Relaxed surfaces of K2GeTe4 (P21/c)

Miller indices refer to the conventional cell with roughly a = 12.8 Å, b = 8.6 Å, c = 10.0 Å, beta = 104.1°. A slab's termination, or an adsorbate's site, needn't be the most stable one. Unless it was free, the lattice is the bulk crystal's, which may come from another functional.

A (100) slab (4 Ge, 8 K and 16 Te atoms), relaxed in r2SCAN:
28
Lattice="8.6471 0 0 0 10.0197 0 0 0 26.1965" pbc="T T F"
Te 2.222 3.605 7.762
Te 2.102 8.615 7.762
Te 4.142 0.127 8.787
Te 0.181 5.137 8.787
K 8.161 1.118 8.955
K 4.809 6.128 8.955
Ge 3.173 2.317 9.881
Ge 1.15 7.327 9.881
Te 5.551 3.037 10.479
Te 7.42 8.047 10.479
Te 1.521 1.938 11.75
Te 2.802 6.947 11.75
K 8.232 4.902 12.523
K 4.739 9.912 12.523
K 3.908 3.865 13.673
K 0.415 8.875 13.673
Te 7.126 1.82 14.446
Te 5.845 6.83 14.446
Te 3.096 0.72 15.718
Te 1.227 5.73 15.718
Ge 5.474 1.44 16.316
Ge 7.497 6.45 16.316
K 0.486 2.639 17.242
K 3.838 7.649 17.242
Te 4.505 3.631 17.41
Te 8.466 8.641 17.41
Te 6.425 0.153 18.434
Te 6.545 5.163 18.434

A (110) slab (8 Ge, 16 K and 32 Te atoms), relaxed in r2SCAN:
56
Lattice="10.0197 0 0 -3.131 15.1484 0 0 0 29.5312" pbc="T T F"
Te 0.628 10.477 8.155
K -0.43 7.206 8.275
K 1.092 2.091 8.622
Te 8.137 3.949 8.729
Te 5.184 1.72 8.769
Te 6.55 8.088 9.709
Te 5.516 14.916 9.752
K -2.359 11.447 9.864
Te 0.553 14.87 9.916
Ge 7.347 2.055 10.239
Ge 1.464 9.63 10.388
Te 3.585 11.189 10.366
K 4.921 5.098 10.61
Te 1.814 7.169 10.905
Te 1.973 3.383 11.692
Ge 2.386 0.9 11.917
Te -2.939 14.565 11.999
K 8.843 5.472 12.063
Ge 6.385 8.545 12.161
Te 0.162 10.871 12.378
Te 6.926 2.448 12.689
Te 5.012 10.77 12.681
K 2.946 14.072 12.699
Te -1.419 8.934 13.536
Te 5.757 6.666 13.781
Te 3.018 0.003 14.216
K 2.627 8.459 14.186
K -0.109 2.046 14.756
K 3.866 3.571 14.775
Te 0.74 5.614 15.316
K -2 12.306 15.345
Te 4.889 14.099 15.75
Te 2.046 11.831 15.996
Te 6.851 3.169 16.842
K 7.701 6.693 16.833
Te 5.635 9.996 16.85
Te 0.465 9.894 17.154
Ge 4.262 12.22 17.37
K 4.935 0.145 17.468
Te 3.566 6.201 17.532
Ge 1.372 4.717 17.614
Te 1.784 2.234 17.839
Te -1.187 13.597 18.626
K 8.856 0.519 18.922
Ge -0.837 11.135 19.143
Te 7.062 9.576 19.165
Ge 6.43 3.562 19.293
Te 0.074 5.895 19.615
K 2.986 9.319 19.667
Te 5.131 5.849 19.779
Te 4.097 12.678 19.822
Te 5.64 1.668 20.802
Te 8.593 3.897 20.762
K 2.666 3.526 20.909
K 1.056 13.559 21.257
Te -0.001 10.288 21.376

A (111) slab (8 Ge, 16 K and 32 Te atoms), relaxed in r2SCAN with the first 24 atoms held:
56
Lattice="13.235 0 0 3.2792 15.117 0 0 0 27.5032" pbc="T T F"
K 14.861 12.496 11.62
Ge 5.641 10.968 11.896
Te 5.132 13.58 11.869
Te 3.351 5.205 12.113
K 13.685 7.638 12.116
Te 3.595 9.636 12.649
K 6.367 7.177 12.783
Te 5.038 1.112 12.905
Te 11.351 0.911 13.196
Te 12.135 14.873 13.166
Ge 10.726 9.958 13.358
Te 9.858 7.618 13.664
Te 8.158 4.013 13.839
Ge 7.29 1.672 14.146
Te 6.665 10.72 14.307
Te 9.16 11.875 14.337
Te 12.977 10.519 14.598
K 11.648 4.453 14.72
Te 1.186 1.995 14.854
K 4.331 3.992 15.388
Te 1.43 6.425 15.39
Ge 12.374 0.663 15.607
Te 2.928 13.168 15.635
K 6.434 14.252 15.883
Te 3.927 4.633 7.785
Te 1.47 3.416 7.964
Te 13.81 7.699 8.528
Ge 13.443 5.354 9.078
K 4.129 8.005 9.423
Te 3.942 14.12 9.487
Te 6.94 5.626 9.55
Te 6.992 10.041 9.988
K 9.922 7.79 10.09
Te 5.199 1.726 10.24
Ge 4.833 4.371 10.226
K 8.718 2.763 10.61
Te 11.774 4.635 10.759
K 8.721 12.962 10.881
Te 11.701 10.686 11.114
K 1.395 2.095 11.3
K 3.386 9.535 16.203
Te 6.315 0.944 16.389
K 12.574 13.786 16.622
Te 6.242 6.996 16.744
K 9.298 8.867 16.893
Ge 13.183 7.259 17.278
Te 12.816 9.904 17.264
K 8.093 3.84 17.413
Te 11.024 1.589 17.516
Te 11.076 6.004 17.953
Te 4.118 12.627 18.016
K 13.886 3.625 18.08
Ge 4.572 6.277 18.426
Te 4.205 3.931 18.975
Te 3.311 8.215 19.539
Te 14.089 6.997 19.719

A (10-2) slab (12 Ge, 24 K and 48 Te atoms), relaxed in r2SCAN with the first 34 atoms held:
84
Lattice="8.6471 0 0 0 25.158 0 0 0 29.938" pbc="T T F"
K 0.536 10.97 12.251
K 3.788 23.549 12.251
Te 6.305 6.096 12.734
Te 6.666 18.675 12.734
Te 2.342 4.238 12.968
Te 1.981 16.817 12.968
K 4.859 11.943 13.451
K 8.111 24.522 13.451
Te 3.118 8.758 13.865
Te 1.206 21.337 13.865
Te 0.233 3.062 14.283
Te 4.09 15.641 14.283
Ge 5.497 8.001 14.407
Ge 7.474 20.58 14.407
Te 7.261 9.676 15.041
Te 5.709 22.255 15.041
K 4.944 2.86 15.172
K 8.026 15.44 15.172
K 0.621 6.725 15.483
K 3.703 19.304 15.483
Te 1.386 12.489 15.614
Te 2.938 25.068 15.614
Ge 1.173 1.585 16.248
Ge 3.15 14.164 16.248
Te 4.557 6.524 16.372
Te 8.414 19.103 16.372
Te 7.441 0.828 16.791
Te 5.529 13.407 16.791
K 3.788 10.222 17.204
K 0.536 22.801 17.204
Te 6.666 5.347 17.687
Te 6.305 17.926 17.687
Te 1.981 3.49 17.922
Te 2.342 16.069 17.922
Te 1.847 5.21 7.722
Te 2.477 17.789 7.722
Te 6.363 6.389 7.839
Te 6.607 18.968 7.839
Te 1.635 7.909 8.23
Te 2.689 20.488 8.23
K 4.117 0.437 8.4
K 0.206 13.016 8.4
Ge 7.77 7.974 9.143
Ge 5.2 20.553 9.143
Te 3.865 4.102 9.282
Te 0.458 16.681 9.282
Te 6.991 10.361 9.527
Te 5.98 22.941 9.527
K 7.871 3.806 9.947
K 5.1 16.385 9.947
K 4.365 7.934 10.427
K 8.605 20.513 10.427
Te 1.273 0.709 10.551
Te 3.051 13.288 10.551
Ge 3.023 2.432 11.174
Ge 1.3 15.011 11.174
Te 8.565 7.027 11.509
Te 4.406 19.606 11.509
Te 5.44 1.653 11.579
Te 7.531 14.232 11.579
K 7.821 11.127 18.257
K 5.149 23.706 18.257
Te 1.1 8.275 18.589
Te 3.223 20.854 18.589
Te 4.085 2.439 19.304
Te 0.238 15.018 19.304
Ge 7.612 7.129 19.496
Ge 5.358 19.708 19.496
K 7.862 2.373 20.111
Te 5.766 8.808 20.08
K 5.109 14.952 20.111
Te 7.204 21.387 20.08
K 3.352 6.187 20.222
K 0.972 18.766 20.222
Ge 3.337 0.554 20.905
Te 3.105 11.94 20.871
Ge 0.987 13.133 20.905
Te 1.218 24.519 20.871
Te 8.383 5.643 21.432
Te 4.587 18.222 21.432
Te 7.444 12.532 21.832
Te 5.527 25.111 21.832
K 0.26 9.254 21.941
K 4.063 21.833 21.941

A (210) slab (12 Ge, 24 K and 48 Te atoms), relaxed in r2SCAN with the first 54 atoms held:
84
Lattice="10.0197 0 0 -3.131 21.3024 0 0 0 33.34" pbc="T T F"
K 7.693 6.758 12.213
Te 3.831 18.323 12.173
K 8.873 0.14 12.397
Ge 1.429 4.659 12.367
Te 3.593 6.103 12.766
K 7.963 12.526 12.829
Te -0.153 15.586 12.806
Te 2.044 11.794 13.274
Ge 6.439 3.054 13.522
Te 5.578 9.811 13.509
Te 0.568 9.518 13.72
Te 4.857 14.034 13.922
K 6.783 17.267 13.995
K 0.732 18.802 14.296
Te 5.789 0.733 14.369
Te 0.059 5.249 14.571
Te 5.069 4.956 14.782
Ge 4.207 11.712 14.77
Te 8.602 2.972 15.017
K 2.683 2.24 15.462
Te 7.054 8.663 15.526
Te -2.351 20.483 15.485
Ge -0.803 10.107 15.924
K 1.773 14.626 15.894
K 2.953 8.008 16.078
Te 3.685 17.746 16.118
Te -1.179 12.563 16.316
Te -1.325 16.486 17.024
Te 3.831 11.303 17.222
K 4.562 21.04 17.262
K 5.742 14.422 17.446
Ge -1.702 18.941 17.416
Te 0.462 20.385 17.814
K 7.963 5.506 17.878
Te -0.153 8.566 17.855
Te 2.044 4.774 18.323
Te 5.578 2.79 18.558
Ge 3.308 17.336 18.57
Te 0.568 2.498 18.769
Te 4.857 7.014 18.971
K 6.783 10.246 19.044
K 0.732 11.782 19.345
Te 2.658 15.015 19.418
Te 6.948 19.531 19.62
Ge 4.207 4.692 19.818
Te 1.938 19.238 19.831
Te 5.471 17.254 20.066
Te 7.668 13.463 20.534
K -0.448 16.522 20.511
Te 7.054 1.643 20.574
K 1.773 7.606 20.943
Ge 9.217 3.087 20.973
K 2.953 0.988 21.127
Te 3.685 10.726 21.167
K -2.141 19.146 8.052
Te 2.071 18.863 8.196
Te 5.424 16.613 8.542
Te 0.547 16.613 8.612
Te 4.988 20.968 8.835
K -0.355 3.01 9.485
Ge 4.221 18.691 9.711
Te 0.672 6.148 10.454
Te 7.056 15.67 10.558
K 4.92 0.35 10.909
Ge -0.777 17.125 10.866
Te 6.625 3.488 11.066
K 2.939 15.099 11.116
Te -1.155 19.574 11.327
Te 1.796 2.16 12.038
Te 8.851 5.586 21.302
Te -1.349 9.475 22.013
K 4.577 13.949 22.224
Te 4.022 4.258 22.274
K 5.726 7.396 22.431
Ge -1.728 11.924 22.474
Te 0.459 13.379 22.782
Te -0.046 1.598 22.886
Ge 3.295 10.358 23.629
K 0.981 4.736 23.855
Te 2.528 8.081 24.505
Te 6.968 12.436 24.728
Te 2.091 12.435 24.798
Te 5.444 10.185 25.144
K -0.363 9.902 25.288

A (011) slab (8 Ge, 16 K and 32 Te atoms), relaxed in r2SCAN with the first 28 atoms held:
56
Lattice="12.8259 0 0 2.4459 13.007 0 0 0 26.9786" pbc="T T F"
Ge 9.628 6.784 10.909
Te 2.709 6.888 10.86
K 14.118 10.355 11.231
Te 4.379 0.911 11.429
Ge 4.421 12.777 11.363
Te 11.34 12.716 11.461
K 7.644 3.071 11.812
Te 3.801 3.558 11.896
K 12.895 4.563 12.031
Te 7.224 6.717 12.05
Te 5.024 10.372 12.245
Te 11.418 7.91 12.269
Te 13.011 0.99 12.64
K 8.867 10.4 12.739
K 3.959 6.846 14.24
Te 10.195 3.249 14.339
Te 7.802 6.873 14.734
Te 14.234 9.336 14.71
Te 5.602 10.529 14.929
K 12.757 12.683 14.947
Te 6.579 0.68 15.083
K 2.736 1.168 15.167
Te 6.001 3.328 15.549
Te 1.486 4.529 15.518
Ge 8.405 4.469 15.616
K 11.534 6.891 15.747
Te 10.117 10.358 16.118
Ge 3.198 10.462 16.07
K 4.093 1.495 7.937
Te 12.853 10.437 7.947
Te 1.491 3.761 8.233
Te 5.716 4.747 8.44
K 12.719 6.886 8.64
Te 9.062 7.904 8.588
Te 8.336 1.075 9.049
Te 4.056 11.792 9.026
K 5.354 8.193 9.065
Te 8.496 10.56 9.081
Ge 10.937 11.465 9.084
K 11.957 1.278 9.194
Ge 3.435 4.753 9.544
Te 10.132 4.609 9.689
Te 2.694 12.636 17.29
Ge 9.39 12.493 17.435
K 11.249 2.961 17.784
Te 2.044 3.164 17.929
Ge 1.889 5.781 17.894
Te 4.33 6.686 17.898
K 7.472 9.053 17.914
Te 8.77 5.454 17.952
K 12.933 10.36 18.338
Te 3.764 9.342 18.39
Te 7.11 12.499 18.538
Te 8.889 0.478 18.746
K 6.287 2.744 19.042
Te 12.799 6.809 19.031

A (11-3) slab (16 Ge, 32 K and 64 Te atoms), relaxed in r2SCAN with the first 54 atoms held:
112
Lattice="15.4686 0 0 1.061 22.3633 0 0 0 29.9565" pbc="T T F"
K 15.659 7.286 12.514
Te 6.747 13.183 12.493
Te 2.57 15.276 12.484
Te 4.212 3.098 12.831
Ge 7.672 15.55 12.755
Te 11.119 2.872 12.93
K 14.145 19.904 12.943
Te 10.143 15.939 13.012
K 9.149 19.395 12.961
K 6.479 9.523 13.329
Te 12.689 9.644 13.309
Te 15.299 3.802 13.362
Te 2.954 11.115 13.364
Te 10.419 0.282 13.532
K 1.16 0.403 13.512
Te 7.809 6.123 13.479
Te 5.746 21.174 13.477
Te 14.026 16.349 13.829
Te 11.989 7.054 13.911
K 10.024 12.384 13.898
K 15.02 12.894 13.88
Te 3.427 6.828 14.01
Ge 1.029 16.738 14.086
K 7.449 2.639 14.327
Te 1.953 19.106 14.348
Te 6.131 17.013 14.358
Ge 9.544 7.309 14.932
Ge 2.929 9.074 15.025
K 5.024 13.743 15.629
Te 11.581 19.64 15.609
Te 7.404 21.734 15.599
Te 9.046 9.555 15.946
Ge 12.506 22.008 15.87
Te 0.484 9.329 16.045
Te 13.916 0.034 16.127
K 12.922 3.489 16.076
K 2.449 3.999 16.059
K 11.313 15.98 16.445
Te 2.054 16.101 16.424
Te 4.664 10.26 16.478
Te 7.788 17.572 16.479
Te 9.519 5.268 16.593
Te 15.253 6.739 16.647
K 5.994 6.86 16.627
Te 12.643 12.581 16.594
Te 2.331 0.444 16.945
Te 1.354 13.511 17.026
K 14.858 18.842 17.013
K 4.385 19.352 16.995
Te 8.261 13.285 17.126
Ge 4.802 0.833 17.201
K 12.283 9.097 17.443
Te 9.903 1.107 17.473
Te 5.726 3.2 17.463
Te 11.761 3.932 8.017
Te 10.997 15.813 8.09
Te 9.196 3.512 8.932
Te 2.246 6.5 9.458
Ge 10.399 17.737 9.461
K 10.7 0.584 9.678
Te 7.957 18.567 9.724
Te 5.581 9.435 9.904
Te 1.919 15.893 9.903
K 9.26 13.476 9.959
Te 13.43 4.671 10.119
K 4.041 12.907 10.125
Ge 3.33 8.523 10.246
K 13.861 16.272 10.211
Te 12.011 19.447 10.208
K 6.026 4.679 10.332
Te 9.389 9.702 10.342
Te 6.803 16.143 10.309
K 1.558 2.777 10.386
Te 4.183 21.978 10.452
Te 7.29 1.291 10.819
K 10.254 6.167 10.813
Te 14.098 0.443 10.876
Te 1.558 10.264 11.13
Te 12.578 12.723 11.116
Ge 11.54 10.497 11.172
K 3.986 18.484 11.415
Ge 4.959 0.855 11.771
Ge 13.542 2.685 11.865
Ge 14.4 13.698 18.091
Ge 7.514 15.528 18.186
K 9.548 20.262 18.541
Te 15.364 3.66 18.841
Ge 0.933 5.886 18.785
Te 10.915 6.119 18.827
K 2.219 10.216 19.144
Te 5.184 15.092 19.137
Te 13.844 15.94 19.08
Te 9.351 16.769 19.505
Te 5.671 0.24 19.647
Te 3.084 6.681 19.614
K 6.447 11.703 19.624
K 10.915 13.606 19.571
K 14.081 0.111 19.745
Ge 9.143 7.86 19.71
Te 1.524 19.3 19.748
K 8.433 3.476 19.832
Te 14.512 11.712 19.837
K 3.213 2.907 19.997
Te 10.555 0.49 20.054
Te 6.892 6.948 20.052
Te 5.577 20.18 20.232
K 1.774 15.799 20.279
Te 10.227 9.883 20.498
Ge 3.135 21.009 20.496
Te 3.277 12.871 21.025
Te 1.476 0.57 21.866
Te 0.712 12.451 21.939

A (122) slab (16 Ge, 32 K and 64 Te atoms), relaxed in r2SCAN with the first 58 atoms held:
112
Lattice="13.235 0 0 0.9089 27.0548 0 0 0 30.3942" pbc="T T F"
Te 3.351 7.456 12.208
Te 4.709 24.118 12.167
K 5.775 0.057 12.419
K 6.367 9.522 12.472
Ge 10.726 12.361 12.482
Te 4.465 19.669 12.524
K 7.61 21.733 12.649
Te 9.16 14.434 13.06
Te 9.858 10.129 13.247
Te 9.418 24.863 13.182
Te 1.853 0.799 13.311
Te 6.665 13.297 13.261
K 12.49 26.742 13.283
Ge 2.419 18.514 13.527
Te 12.977 13.158 13.586
Te 5.038 3.602 13.799
Ge 3.271 25.3 13.858
Te 11.351 3.463 14.124
Te 8.158 6.631 14.137
Te 2.928 15.96 14.074
K 6.434 17.072 14.102
Te 9.507 18.951 14.202
Te 8.855 2.325 14.325
K 11.314 22.081 14.736
Ge 7.29 4.398 14.903
K 11.648 7.237 14.913
Te 1.225 24.145 14.861
K 12.241 16.702 14.966
Te 1.43 9.304 15.177
Te 0.981 19.696 15.218
K 3.405 12.298 15.428
Te 1.186 4.855 15.533
K 3.997 21.762 15.481
Ge 8.355 24.601 15.491
K 4.331 6.919 15.659
Te 6.79 26.675 16.069
Te 6.139 10.048 16.192
K 9.211 11.928 16.292
Te 12.717 13.04 16.32
Te 7.488 22.369 16.257
Te 4.295 25.537 16.27
Ge 12.374 3.7 16.537
Te 10.607 25.398 16.595
Te 2.668 15.842 16.809
Ge 13.227 10.486 16.867
Te 12.884 1.145 17.083
K 3.155 2.257 17.111
Te 8.98 15.703 17.134
Te 5.787 18.871 17.147
Te 6.227 4.137 17.212
Te 6.485 14.565 17.334
K 8.035 7.267 17.745
Te 11.18 9.33 17.871
Ge 4.92 16.639 17.913
K 9.278 19.478 17.922
K 8.961 1.888 17.976
Te 10.936 4.882 18.227
Te 12.294 21.544 18.186
Te 1.264 4.997 7.979
Te 3.802 6.058 7.996
Te 0.449 9.358 8.293
K 4.052 9.694 8.978
Ge 13.395 7.051 9.163
Te 6.986 11.72 9.242
K 8.725 14.73 9.518
K 10.066 9.696 9.605
Te 6.824 7.313 9.715
Te 11.117 6.267 10.049
Te 5.266 15.63 10.144
Te 11.785 12.795 10.183
Ge 4.718 6.135 10.429
K 1.93 14.623 10.659
Ge 5.657 13.217 10.812
Te 5.014 3.567 11.041
Te 1.463 18.303 11.085
Te 11.444 21.571 11.222
K 8.451 4.627 11.343
Te 12.206 17.13 11.328
K 1.33 3.378 11.35
Te 8.353 18.491 11.633
Te 0.523 6.673 11.722
K 0.514 10.179 11.772
Te 3.673 11.899 11.894
Ge 10.847 19.275 11.86
K 1.785 21.996 12.047
K 0.625 7.003 18.347
Ge 4.798 9.725 18.534
Te 11.972 17.1 18.501
K 1.896 18.821 18.623
Te 1.888 22.326 18.672
Te 7.292 10.509 18.762
K 1.081 25.621 19.044
Te 3.439 11.869 19.066
K 7.195 24.373 19.051
Te 4.201 7.429 19.172
Te 0.948 10.697 19.309
Te 10.631 25.432 19.354
Ge 9.988 15.783 19.582
K 13.715 14.377 19.735
Ge 10.927 22.864 19.965
Te 3.86 16.205 20.211
Te 10.379 13.37 20.25
Te 4.528 22.733 20.345
Te 8.822 21.687 20.679
K 5.58 19.303 20.789
K 6.92 14.269 20.876
Te 8.66 17.279 21.152
Ge 2.25 21.948 21.232
K 11.593 19.306 21.416
Te 1.961 19.641 22.101
Te 11.843 22.942 22.398
Te 1.146 24.002 22.416

A (012) slab (12 Ge, 24 K and 48 Te atoms), relaxed in r2SCAN with the first 50 atoms held:
84
Lattice="12.8259 0 0 2.4459 19.8368 0 0 0 31.6314" pbc="T T F"
Te 10.195 6.504 12.016
K 11.534 10.406 12.161
K 6.421 0.446 12.41
Te 1.486 8.098 12.713
Ge 8.405 8.073 12.826
Te 11.418 17.775 12.776
Te 7.224 16.576 12.958
Te 6.001 6.972 13.134
K 2.736 4.806 13.476
Te 6.579 4.317 13.555
K 12.895 14.534 13.641
K 10.311 3.323 13.754
Te 3.801 13.54 13.841
K 7.644 13.051 13.92
Te 4.379 10.884 14.262
Te 3.156 1.281 14.438
Te 11.788 0.081 14.62
Ge 1.975 9.784 14.57
Te 8.894 9.759 14.682
K 3.959 17.411 14.986
K 11.672 7.451 15.234
Te 13.011 11.353 15.38
Te 7.802 17.598 15.444
Ge 0.752 1.589 15.539
Te 7.671 1.507 15.619
Te 13.089 4.052 16.013
Ge 7.182 3.969 16.093
Te 2.578 7.798 16.187
Te 10.195 14.043 16.251
K 11.534 17.945 16.397
K 6.421 7.984 16.646
Te 14.312 15.637 16.949
Te 8.972 5.477 17.011
Ge 8.405 15.611 17.061
Te 4.778 4.278 17.193
Te 6.001 14.511 17.37
K 2.736 12.345 17.712
Te 6.579 11.856 17.791
K 10.449 2.236 17.877
K 10.311 10.862 17.99
Te 1.355 1.242 18.076
K 5.198 0.753 18.155
Te 4.379 18.423 18.497
Te 3.156 8.819 18.674
Ge 14.801 17.323 18.806
Te 11.788 7.62 18.856
Te 8.894 17.297 18.918
K 1.513 5.113 19.221
K 11.672 14.989 19.47
Te 13.011 18.892 19.616
Te 13.297 18.682 8.313
Te 6.868 8.626 8.8
Te 8.983 19.223 9.041
Te 9.163 16.504 9.312
Ge 9.015 0.024 9.397
K 12.626 15.451 9.503
K 7.63 5.471 9.939
Te 1.885 12.317 10.01
Te 9.209 2.228 10.51
K 4.186 9.51 10.768
Te 7.79 9.905 11.032
K 12.447 0.355 11.103
Te 10.153 13.723 11.48
Ge 2.934 13.96 11.46
Te 2.598 16.381 11.622
Te 2.83 1.716 11.759
Ge 9.654 16.199 11.876
Ge 13.552 9.196 19.756
Te 5.104 3.843 19.873
Te 7.782 9.015 20.01
Ge 7.446 11.436 20.171
Te 13.053 11.672 20.151
K 8.313 5.204 20.528
Te 2.59 15.49 20.6
K 6.194 15.885 20.864
Te 11.551 3.33 21.121
Te 8.495 13.079 21.622
K 0.304 0.088 21.692
K 10.58 9.944 22.128
Ge 11.745 5.535 22.234
Te 1.217 8.892 22.319
Te 1.397 6.172 22.59
Te 3.512 16.769 22.832
Te 9.909 6.713 23.318

A (012) slab (20 Ge, 40 K and 80 Te atoms), relaxed in r2SCAN with the first 50 atoms held:
140
Lattice="12.8259 0 0 2.4459 19.8368 0 0 0 40.1025" pbc="T T F"
Te 10.195 14.043 16.251
K 11.534 17.945 16.397
K 6.421 7.984 16.646
Te 14.312 15.637 16.949
Te 8.972 5.477 17.011
Ge 8.405 15.611 17.061
Te 4.778 4.278 17.193
Te 6.001 14.511 17.37
K 2.736 12.345 17.712
Te 6.579 11.856 17.791
K 10.449 2.236 17.877
K 10.311 10.862 17.99
Te 1.355 1.242 18.076
K 5.198 0.753 18.155
Te 4.379 18.423 18.497
Te 3.156 8.819 18.674
Ge 14.801 17.323 18.806
Te 11.788 7.62 18.856
Te 8.894 17.297 18.918
K 1.513 5.113 19.221
K 11.672 14.989 19.47
Te 13.011 18.892 19.616
Te 5.356 5.3 19.68
Ge 13.578 9.128 19.774
Te 7.671 9.046 19.854
Te 13.089 11.591 20.248
Ge 7.182 11.508 20.328
Te 2.578 15.336 20.423
Te 7.749 1.745 20.487
K 9.088 5.647 20.632
K 6.421 15.523 20.881
Te 11.866 3.339 21.185
Te 8.972 13.016 21.247
Ge 5.959 3.313 21.297
Te 4.778 11.817 21.429
Te 3.555 2.213 21.605
K 0.29 0.046 21.947
Te 6.579 19.395 22.026
K 10.449 9.774 22.113
K 10.311 18.401 22.225
Te 1.355 8.78 22.312
K 5.198 8.292 22.391
Te 1.933 6.125 22.733
Te 3.156 16.358 22.909
Ge 12.355 5.025 23.041
Te 11.788 15.159 23.091
Te 6.448 4.999 23.153
K 14.339 12.652 23.457
K 9.226 2.691 23.706
Te 10.565 6.594 23.851
Te 13.368 18.619 8.541
Te 6.94 8.382 8.793
Te 9.084 16.491 9.076
Te 9.079 19.205 9.1
K 12.822 15.322 9.416
K 7.9 5.237 9.935
Ge 11.533 19.451 9.996
Te 1.958 12.153 10.207
K 4.18 9.266 10.662
Te 9.162 2.009 10.837
Te 7.802 9.876 10.905
K 12.545 0.607 11.035
Te 10.399 13.7 11.472
Ge 9.635 16.114 11.586
Ge 2.955 13.773 11.719
Te 2.572 16.19 11.829
Te 2.918 1.83 11.881
Te 10.213 6.542 12.149
K 11.497 10.173 12.12
Te 11.337 17.925 12.341
K 6.23 0.562 12.483
Te 1.444 7.958 12.687
Ge 8.382 8.159 12.791
Te 7.308 16.522 12.835
Te 5.987 6.989 13.193
Te 6.561 4.329 13.566
K 2.889 4.791 13.754
K 7.856 12.954 13.78
K 10.188 3.39 13.919
Te 4.143 13.24 13.939
K 12.796 14.61 13.86
Te 4.512 10.544 14.089
Te 11.796 0.115 14.534
Te 3.168 1.205 14.534
Ge 2.034 9.633 14.507
Te 8.915 9.749 14.723
K 4.014 17.509 14.946
K 11.643 7.46 15.27
Te 13.144 11.31 15.26
Te 7.894 17.542 15.326
Ge 0.773 1.58 15.529
Te 7.658 1.483 15.685
Te 13.062 4.039 15.997
Ge 7.181 3.956 16.105
Te 2.544 7.719 16.234
Te 5.39 12.917 23.868
Ge 13.579 16.68 23.997
Te 7.698 16.598 24.105
Te 13.102 19.153 24.418
Ge 7.161 19.057 24.573
Te 12.866 3.094 24.777
Te 7.616 9.326 24.842
K 9.117 13.177 24.832
K 3.92 3.127 25.156
Te 11.845 10.887 25.379
Te 6.518 0.684 25.568
Ge 5.9 11.003 25.596
Te 4.766 19.431 25.568
Te 3.423 10.092 26.013
K 7.964 6.026 26.242
Te 3.791 7.396 26.164
K 10.572 17.246 26.183
K 12.904 7.683 26.322
K 5.045 15.845 26.348
Te 14.199 16.307 26.536
Te 1.947 13.647 26.91
Te 0.626 4.114 27.267
Ge 12.378 12.477 27.311
Te 6.49 12.678 27.415
K 12.084 0.237 27.62
Te 9.423 2.711 27.761
K 9.263 10.464 27.983
Te 10.547 14.095 27.953
Te 5.016 18.806 28.221
Te 5.362 4.446 28.273
Ge 4.98 6.863 28.383
Ge 11.125 4.522 28.517
Te 10.361 6.937 28.63
K 5.769 0.192 29.067
Te 12.958 10.761 29.197
Te 11.598 18.627 29.266
K 3.754 11.37 29.441
Te 5.976 8.483 29.895
Ge 9.227 1.185 30.107
K 12.86 15.4 30.168
K 7.938 5.314 30.687
Te 11.681 1.431 31.003
Te 11.676 4.145 31.026
Te 13.82 12.254 31.309
Te 7.392 2.017 31.561

A (010) slab (8 Ge, 16 K and 32 Te atoms), relaxed in r2SCAN with the first 36 atoms held:
56
Lattice="10.0197 0 0 -3.131 12.4379 0 0 0 35.2661" pbc="T T F"
Te 3.91 2.517 12.104
K 0.804 4.285 12.689
K 6.994 0.57 12.774
Te 0.165 8.087 13.076
Te 6.724 4.351 13.543
K -0.105 11.868 13.845
K 6.084 8.153 13.93
Ge 4.56 3.185 14.483
Te 2.978 9.921 14.515
Te -0.073 1.433 14.695
Te 3.19 5.318 15.291
Te 8.2 5.318 15.652
Te 4.937 1.433 16.247
Te -2.032 9.921 16.427
Ge -0.45 3.185 16.46
K 1.075 8.153 17.012
K 4.904 11.868 17.097
Te 1.714 4.351 17.4
Te 5.175 8.087 17.866
K 1.984 0.57 18.169
K 5.814 4.285 18.254
Te 8.92 2.517 18.839
Ge 7.338 9.253 18.806
Te 1.952 11.005 19.019
Te -1.311 7.12 19.614
Te 3.699 7.12 19.975
Te 6.962 11.005 20.571
Te 3.91 2.517 20.751
Ge 2.328 9.253 20.783
K 0.804 4.285 21.336
K 6.994 0.57 21.421
Te 0.165 8.087 21.723
Te 6.724 4.351 22.19
K -0.105 11.868 22.492
K 6.084 8.153 22.577
Te 2.978 9.921 23.163
Te -1.888 9.961 7.799
K 1.072 8.316 8.676
Te 5.158 8.047 9.164
K 2.272 0.135 9.814
Ge 7.27 9.308 10.084
Te 2.185 11.034 10.417
Te -1.429 7.14 11.033
Te 3.707 7.077 11.279
Te 6.931 11 11.947
Ge 2.371 9.218 12.139
Ge 4.518 3.22 23.127
Te -0.042 1.437 23.319
Te 3.181 5.361 23.987
Te 8.318 5.298 24.233
Te 4.704 1.404 24.849
Ge -0.381 3.13 25.182
K 4.617 12.303 25.452
Te 1.73 4.391 26.102
K 5.816 4.122 26.59
Te 8.777 2.477 27.467
